Relaxed structures from a DFT study of H2O2 adsorbed on bare α-quartz SiO2(0001), closed by siloxane bridges

They can include metastable forms and reference structures, such as a clean host or a free molecule. Learned potentials proposed many of the starting structures, and made any amorphous part.

A slab (H16O79Si35), relaxed in r2SCAN+rVV10 with the first 56 atoms held:
130
Lattice="12.8783 0 0 -6.4392 11.153 0 0 0 25" pbc="T T F"
O 4.898 0.035 5
H 0.004 0.703 5.009
O 0.299 1.628 5
H 8.283 2.296 5.009
O 8.578 3.221 5
H 3.683 3.89 5.009
O 3.978 4.815 5
H -0.916 5.483 5.009
O -0.621 6.408 5
H 7.363 7.076 5.009
O 7.658 8.001 5
H 2.764 8.669 5.009
O 3.058 9.595 5
H -1.836 10.263 5.009
H 6.634 0.006 5.192
H 2.035 1.599 5.192
H 10.314 3.192 5.192
H 5.714 4.786 5.192
H 1.115 6.379 5.192
H -3.485 7.972 5.192
H 4.794 9.565 5.192
O 7.541 0.274 5.441
O 2.942 1.867 5.441
O -1.658 3.46 5.441
O 6.621 5.053 5.441
O 2.022 6.647 5.441
O -2.578 8.24 5.441
O 5.701 9.833 5.441
Si 4.106 0.968 6.098
Si -0.493 2.562 6.098
Si 7.786 4.155 6.098
Si 3.187 5.748 6.098
Si -1.413 7.341 6.098
Si 6.866 8.935 6.098
Si 2.267 10.528 6.098
O 9.677 0.513 6.697
O 5.077 2.107 6.697
O 0.478 3.7 6.697
O 8.757 5.293 6.697
O 4.157 6.887 6.697
O -0.442 8.48 6.697
O -5.042 10.073 6.697
O -0.869 1.538 7.291
O 7.41 3.131 7.291
O 2.81 4.724 7.291
O -1.789 6.317 7.291
O 6.49 7.911 7.291
O 1.891 9.504 7.291
O -2.709 11.097 7.291
Si 10.744 0.739 7.89
Si 6.144 2.333 7.89
Si 1.545 3.926 7.89
Si -3.054 5.519 7.89
Si 5.224 7.113 7.89
Si 0.625 8.706 7.89
Si -3.974 10.299 7.89
O 6.542 0.881 8.46
O 1.944 2.472 8.453
O 10.225 4.067 8.459
O 5.63 5.661 8.453
O 1.017 7.25 8.454
O -3.571 8.848 8.459
O 4.705 10.44 8.457
O 10.156 1.575 9.135
O 5.554 3.169 9.133
O 0.959 4.759 9.137
O -3.644 6.355 9.133
O 4.635 7.948 9.134
O 0.036 9.541 9.135
O -4.573 11.132 9.131
Si 1.857 1.479 9.712
Si 10.141 3.075 9.72
Si 5.544 4.67 9.716
Si 0.941 6.261 9.718
Si -3.655 7.854 9.72
Si 4.623 9.448 9.72
Si 0.022 11.041 9.721
O 7.704 0.242 10.692
O 0.544 1.59 10.661
O 3.101 1.825 10.684
O 8.829 3.179 10.67
O -1.494 3.433 10.692
O 4.231 4.784 10.661
O 6.787 5.022 10.689
O -0.37 6.354 10.672
O 2.183 6.634 10.683
O 7.911 7.961 10.669
O -2.411 8.205 10.691
O 3.313 9.555 10.671
O 5.868 9.804 10.688
O -1.29 11.144 10.672
Si 7.831 0.316 12.308
Si 0.507 1.435 12.284
Si 3.239 1.913 12.296
Si 8.782 3.027 12.296
Si -1.372 3.505 12.307
Si 4.188 4.62 12.287
Si 6.908 5.1 12.305
Si -0.409 6.213 12.298
Si 2.313 6.695 12.299
Si 7.867 7.806 12.294
Si -2.287 8.281 12.306
Si 3.271 9.399 12.296
Si 5.995 9.88 12.303
Si -1.334 10.991 12.297
O 8.86 1.476 12.71
O 4.281 3.064 12.676
O -0.331 4.657 12.718
O 7.942 6.254 12.708
O 3.349 7.846 12.706
O -1.258 9.44 12.712
O -5.85 11.039 12.703
O 2.826 5.264 12.824
O 3.757 0.498 12.857
O 6.377 0.594 12.939
O -0.834 2.092 12.857
O 1.778 2.206 12.92
O 7.436 3.683 12.856
O 10.055 3.785 12.937
O 5.453 5.384 12.93
O -1.759 6.864 12.856
O 0.86 6.973 12.932
O 6.523 8.465 12.856
O -3.74 8.562 12.936
O 1.924 10.054 12.857
O 4.542 10.16 12.934
H 1.332 3.974 14.301
O 1.432 4.19 15.239
O 2.824 3.829 15.431
H 2.725 3.074 16.026

A slab (H16O79Si35), relaxed in r2SCAN+rVV10 with the first 56 atoms held:
130
Lattice="12.8783 0 0 -6.4392 11.153 0 0 0 25" pbc="T T F"
O 4.898 0.035 5
H 0.004 0.703 5.009
O 0.299 1.628 5
H 8.283 2.296 5.009
O 8.578 3.221 5
H 3.683 3.89 5.009
O 3.978 4.815 5
H -0.916 5.483 5.009
O -0.621 6.408 5
H 7.363 7.076 5.009
O 7.658 8.001 5
H 2.764 8.669 5.009
O 3.058 9.595 5
H -1.836 10.263 5.009
H 6.634 0.006 5.192
H 2.035 1.599 5.192
H 10.314 3.192 5.192
H 5.714 4.786 5.192
H 1.115 6.379 5.192
H -3.485 7.972 5.192
H 4.794 9.565 5.192
O 7.541 0.274 5.441
O 2.942 1.867 5.441
O -1.658 3.46 5.441
O 6.621 5.053 5.441
O 2.022 6.647 5.441
O -2.578 8.24 5.441
O 5.701 9.833 5.441
Si 4.106 0.968 6.098
Si -0.493 2.562 6.098
Si 7.786 4.155 6.098
Si 3.187 5.748 6.098
Si -1.413 7.341 6.098
Si 6.866 8.935 6.098
Si 2.267 10.528 6.098
O 9.677 0.513 6.697
O 5.077 2.107 6.697
O 0.478 3.7 6.697
O 8.757 5.293 6.697
O 4.157 6.887 6.697
O -0.442 8.48 6.697
O -5.042 10.073 6.697
O -0.869 1.538 7.291
O 7.41 3.131 7.291
O 2.81 4.724 7.291
O -1.789 6.317 7.291
O 6.49 7.911 7.291
O 1.891 9.504 7.291
O -2.709 11.097 7.291
Si 10.744 0.739 7.89
Si 6.144 2.333 7.89
Si 1.545 3.926 7.89
Si -3.054 5.519 7.89
Si 5.224 7.113 7.89
Si 0.625 8.706 7.89
Si -3.974 10.299 7.89
O 6.55 0.881 8.453
O 1.936 2.47 8.454
O 10.227 4.068 8.459
O 5.623 5.66 8.457
O 1.024 7.254 8.459
O -3.575 8.844 8.451
O 4.706 10.44 8.458
O 10.153 1.575 9.133
O 5.554 3.168 9.134
O 0.956 4.761 9.135
O -3.653 6.351 9.131
O 4.637 7.949 9.135
O 0.035 9.542 9.133
O -4.559 11.132 9.137
Si 1.861 1.481 9.719
Si 10.143 3.074 9.719
Si 5.542 4.668 9.719
Si 0.941 6.261 9.721
Si -3.662 7.852 9.711
Si 4.621 9.449 9.72
Si 0.025 11.044 9.716
O 5.15 0.005 10.659
O 7.707 0.242 10.688
O 0.55 1.573 10.673
O 3.103 1.854 10.683
O 8.831 3.181 10.668
O -1.491 3.425 10.691
O 4.232 4.775 10.67
O 6.787 5.024 10.687
O -0.371 6.365 10.671
O 2.184 6.616 10.692
O 7.902 7.963 10.659
O -2.419 8.198 10.683
O 3.31 9.553 10.67
O 5.864 9.807 10.692
Si 7.828 0.32 12.304
Si 0.511 1.432 12.299
Si 3.233 1.915 12.299
Si 8.787 3.026 12.293
Si -1.366 3.501 12.306
Si 4.191 4.619 12.295
Si 6.915 5.1 12.302
Si -0.414 6.212 12.296
Si 2.312 6.69 12.307
Si 7.865 7.808 12.281
Si -2.281 8.287 12.295
Si 3.263 9.401 12.295
Si 5.987 9.879 12.307
Si -1.331 10.994 12.286
O 8.862 1.475 12.707
O 4.269 3.066 12.707
O -0.339 4.66 12.711
O 7.948 6.259 12.701
O 3.341 7.849 12.71
O -1.238 9.438 12.674
O -5.85 11.03 12.719
O 3.747 0.484 12.825
O 6.373 0.605 12.929
O -0.838 2.084 12.856
O 1.78 2.193 12.932
O 7.443 3.686 12.855
O 10.059 3.782 12.935
O 2.844 5.275 12.856
O 5.462 5.381 12.933
O -1.762 6.871 12.856
O 0.857 6.968 12.938
O 6.525 8.466 12.856
O -3.742 8.58 12.918
O 1.917 10.057 12.855
O 4.535 10.158 12.936
H -4.185 10.301 14.302
O -4.081 10.53 15.237
O -2.692 10.155 15.433
H -2.799 9.412 16.039

A slab (H16O79Si35), relaxed in r2SCAN+rVV10 with the first 56 atoms held:
130
Lattice="12.8783 0 0 -6.4392 11.153 0 0 0 25" pbc="T T F"
O 4.898 0.035 5
H 0.004 0.703 5.009
O 0.299 1.628 5
H 8.283 2.296 5.009
O 8.578 3.221 5
H 3.683 3.89 5.009
O 3.978 4.815 5
H -0.916 5.483 5.009
O -0.621 6.408 5
H 7.363 7.076 5.009
O 7.658 8.001 5
H 2.764 8.669 5.009
O 3.058 9.595 5
H -1.836 10.263 5.009
H 6.634 0.006 5.192
H 2.035 1.599 5.192
H 10.314 3.192 5.192
H 5.714 4.786 5.192
H 1.115 6.379 5.192
H -3.485 7.972 5.192
H 4.794 9.565 5.192
O 7.541 0.274 5.441
O 2.942 1.867 5.441
O -1.658 3.46 5.441
O 6.621 5.053 5.441
O 2.022 6.647 5.441
O -2.578 8.24 5.441
O 5.701 9.833 5.441
Si 4.106 0.968 6.098
Si -0.493 2.562 6.098
Si 7.786 4.155 6.098
Si 3.187 5.748 6.098
Si -1.413 7.341 6.098
Si 6.866 8.935 6.098
Si 2.267 10.528 6.098
O 9.677 0.513 6.697
O 5.077 2.107 6.697
O 0.478 3.7 6.697
O 8.757 5.293 6.697
O 4.157 6.887 6.697
O -0.442 8.48 6.697
O -5.042 10.073 6.697
O -0.869 1.538 7.291
O 7.41 3.131 7.291
O 2.81 4.724 7.291
O -1.789 6.317 7.291
O 6.49 7.911 7.291
O 1.891 9.504 7.291
O -2.709 11.097 7.291
Si 10.744 0.739 7.89
Si 6.144 2.333 7.89
Si 1.545 3.926 7.89
Si -3.054 5.519 7.89
Si 5.224 7.113 7.89
Si 0.625 8.706 7.89
Si -3.974 10.299 7.89
O 6.543 0.879 8.453
O 1.945 2.474 8.459
O 10.23 4.067 8.454
O 5.615 5.657 8.454
O 1.028 7.256 8.46
O -3.575 8.847 8.457
O 4.704 10.44 8.46
O 10.153 1.575 9.133
O 5.559 3.166 9.137
O 0.954 4.762 9.133
O -3.644 6.354 9.134
O 4.635 7.948 9.135
O 0.026 9.539 9.13
O -4.561 11.135 9.135
Si 1.862 1.482 9.721
Si 10.143 3.076 9.716
Si 5.54 4.668 9.719
Si 0.944 6.261 9.72
Si -3.656 7.854 9.719
Si 4.621 9.448 9.722
Si 0.017 11.039 9.712
O 7.699 0.231 10.684
O 0.551 1.585 10.671
O 3.105 1.841 10.693
O 8.83 3.191 10.661
O -1.492 3.428 10.689
O 4.229 4.76 10.674
O 6.782 5.041 10.683
O -0.368 6.367 10.67
O 2.188 6.611 10.691
O 7.912 7.96 10.671
O -2.411 8.21 10.688
O 3.309 9.551 10.672
O 5.864 9.802 10.693
O -1.297 11.149 10.661
Si 7.838 0.32 12.296
Si 0.503 1.433 12.296
Si 3.228 1.912 12.308
Si 8.787 3.027 12.287
Si -1.371 3.506 12.305
Si 4.19 4.619 12.299
Si 6.913 5.101 12.3
Si -0.412 6.212 12.295
Si 2.313 6.687 12.307
Si 7.87 7.805 12.296
Si -2.284 8.286 12.303
Si 3.265 9.398 12.297
Si 5.991 9.876 12.308
Si -1.334 10.994 12.283
O 8.88 1.47 12.675
O 4.268 3.063 12.72
O -0.338 4.661 12.708
O 7.948 6.252 12.707
O 3.341 7.846 12.712
O -1.251 9.445 12.703
O -5.858 11.035 12.711
O 7.426 3.67 12.825
O 3.765 0.499 12.858
O 6.377 0.612 12.92
O -0.843 2.09 12.856
O 1.776 2.191 12.938
O 10.052 3.791 12.93
O 2.841 5.27 12.857
O 5.46 5.379 12.934
O -1.756 6.872 12.856
O 0.86 6.968 12.937
O 6.523 8.46 12.857
O -3.737 8.567 12.934
O 1.917 10.057 12.857
O 4.537 10.153 12.939
H 5.929 2.366 14.309
O 6.038 2.577 15.248
O 7.427 2.196 15.428
H 7.322 1.44 16.019

A slab (H16O79Si35), relaxed in r2SCAN+rVV10 with the first 56 atoms held:
130
Lattice="12.8783 0 0 -6.4392 11.153 0 0 0 25" pbc="T T F"
O 4.898 0.035 5
H 0.004 0.703 5.009
O 0.299 1.628 5
H 8.283 2.296 5.009
O 8.578 3.221 5
H 3.683 3.89 5.009
O 3.978 4.815 5
H -0.916 5.483 5.009
O -0.621 6.408 5
H 7.363 7.076 5.009
O 7.658 8.001 5
H 2.764 8.669 5.009
O 3.058 9.595 5
H -1.836 10.263 5.009
H 6.634 0.006 5.192
H 2.035 1.599 5.192
H 10.314 3.192 5.192
H 5.714 4.786 5.192
H 1.115 6.379 5.192
H -3.485 7.972 5.192
H 4.794 9.565 5.192
O 7.541 0.274 5.441
O 2.942 1.867 5.441
O -1.658 3.46 5.441
O 6.621 5.053 5.441
O 2.022 6.647 5.441
O -2.578 8.24 5.441
O 5.701 9.833 5.441
Si 4.106 0.968 6.098
Si -0.493 2.562 6.098
Si 7.786 4.155 6.098
Si 3.187 5.748 6.098
Si -1.413 7.341 6.098
Si 6.866 8.935 6.098
Si 2.267 10.528 6.098
O 9.677 0.513 6.697
O 5.077 2.107 6.697
O 0.478 3.7 6.697
O 8.757 5.293 6.697
O 4.157 6.887 6.697
O -0.442 8.48 6.697
O -5.042 10.073 6.697
O -0.869 1.538 7.291
O 7.41 3.131 7.291
O 2.81 4.724 7.291
O -1.789 6.317 7.291
O 6.49 7.911 7.291
O 1.891 9.504 7.291
O -2.709 11.097 7.291
Si 10.744 0.739 7.89
Si 6.144 2.333 7.89
Si 1.545 3.926 7.89
Si -3.054 5.519 7.89
Si 5.224 7.113 7.89
Si 0.625 8.706 7.89
Si -3.974 10.299 7.89
O 6.54 0.879 8.454
O 1.942 2.474 8.459
O 10.228 4.066 8.453
O 5.623 5.661 8.458
O 1.029 7.255 8.457
O -3.576 8.847 8.459
O 4.709 10.441 8.457
O 10.151 1.574 9.133
O 5.555 3.168 9.134
O 0.957 4.762 9.134
O -3.643 6.353 9.135
O 4.635 7.948 9.134
O 0.027 9.538 9.131
O -4.565 11.134 9.134
Si 1.861 1.481 9.72
Si 10.142 3.075 9.715
Si 5.543 4.668 9.72
Si 0.947 6.263 9.718
Si -3.656 7.854 9.72
Si 4.625 9.448 9.718
Si 0.016 11.039 9.715
O 7.702 0.234 10.68
O 0.548 1.583 10.671
O 3.102 1.839 10.692
O 8.832 3.194 10.664
O -1.485 3.422 10.68
O 4.231 4.772 10.671
O 6.786 5.024 10.691
O -0.366 6.37 10.667
O 2.19 6.617 10.689
O 7.91 7.957 10.671
O -2.413 8.209 10.691
O 3.314 9.556 10.668
O 5.869 9.802 10.689
O -1.295 11.147 10.666
Si 7.834 0.318 12.295
Si 0.507 1.433 12.295
Si 3.231 1.913 12.307
Si 8.793 3.03 12.291
Si -1.364 3.511 12.294
Si 4.19 4.62 12.296
Si 6.915 5.093 12.306
Si -0.407 6.216 12.292
Si 2.318 6.694 12.305
Si 7.869 7.802 12.296
Si -2.284 8.287 12.306
Si 3.266 9.401 12.292
Si 5.996 9.875 12.303
Si -1.329 10.998 12.292
O 8.888 1.468 12.664
O 4.261 3.069 12.711
O -0.328 4.661 12.7
O 7.945 6.251 12.711
O 3.351 7.85 12.706
O -1.254 9.446 12.707
O -5.86 11.036 12.715
O 1.92 10.055 12.849
O 3.761 0.497 12.856
O 6.383 0.608 12.924
O -0.846 2.088 12.856
O 1.775 2.192 12.937
O 7.442 3.674 12.852
O 10.063 3.8 12.918
O 2.844 5.278 12.857
O 5.462 5.375 12.937
O -1.753 6.871 12.856
O 0.864 6.973 12.934
O 6.521 8.46 12.855
O -3.739 8.562 12.936
O 4.539 10.167 12.93
H 10.479 0.803 14.332
O 10.18 0.703 15.248
O 9.551 1.993 15.466
H 10.169 2.384 16.096
